Relaxed crystal structures

Sc2Ir (Fd-3m), relaxed in r2SCAN:
{"group": "Fd-3m", "origin": 2, "cell": {"a": 12.269}, "sites": [["Sc", "16c", 0, 0, 0], ["Sc", "48f", 0.4368, 0.125, 0.125], ["Ir", "32e", 0.2156, 0.2156, 0.2156]]}

Sc2C (P-3m1), relaxed in r2SCAN:
{"group": "P-3m1", "cell": {"a": 3.337, "c": 5.608}, "sites": [["Sc", "2d", "1/3", "2/3", 0.2187], ["C", "1a", 0, 0, 0]]}

Sc2Co (I4/mcm), relaxed in r2SCAN:
{"group": "I4/mcm", "cell": {"a": 6.327, "c": 5.622}, "sites": [["Sc", "8h", 0.1798, 0.6798, 0], ["Co", "4a", 0, 0, 0.25]]}

Sc2Pd (Fd-3m), relaxed in r2SCAN:
{"group": "Fd-3m", "origin": 2, "cell": {"a": 12.446}, "sites": [["Sc", "16c", 0, 0, 0], ["Sc", "48f", 0.4411, 0.125, 0.125], ["Pd", "32e", 0.2146, 0.2146, 0.2146]]}

Sc2Pt (Pnma), relaxed in r2SCAN:
{"group": "Pnma", "cell": {"a": 6.598, "b": 4.502, "c": 8.212}, "sites": [["Sc", "4c", 0.012, 0.25, 0.1728], ["Sc", "4c", 0.1478, 0.25, 0.5777], ["Pt", "4c", 0.2414, 0.25, 0.9035]]}

Sc2Au (Pnma), relaxed in r2SCAN:
{"group": "Pnma", "cell": {"a": 6.551, "b": 4.675, "c": 8.328}, "sites": [["Sc", "4c", 0.0165, 0.25, 0.1844], ["Sc", "4c", 0.1532, 0.25, 0.578], ["Au", "4c", 0.2426, 0.25, 0.9016]]}

Sc2Zn (Cmcm), relaxed in r2SCAN:
{"group": "Cmcm", "cell": {"a": 3.386, "b": 15.126, "c": 4.799}, "sites": [["Sc", "4c", 0, 0.0811, 0.25], ["Sc", "4c", 0, 0.7758, 0.25], ["Zn", "4c", 0, 0.4258, 0.25]]}

ThSc2 (R-3m), relaxed in r2SCAN:
{"group": "R-3m", "cell": {"a": 3.443, "c": 23.803}, "sites": [["Th", "3a", 0, 0, 0], ["Sc", "6c", 0, 0, 0.2207]]}

TbSc2 (R-3m), relaxed in r2SCAN:
{"group": "R-3m", "cell": {"a": 3.396, "c": 24.554}, "sites": [["Tb", "3a", 0, 0, 0], ["Sc", "6c", 0, 0, 0.2199]]}
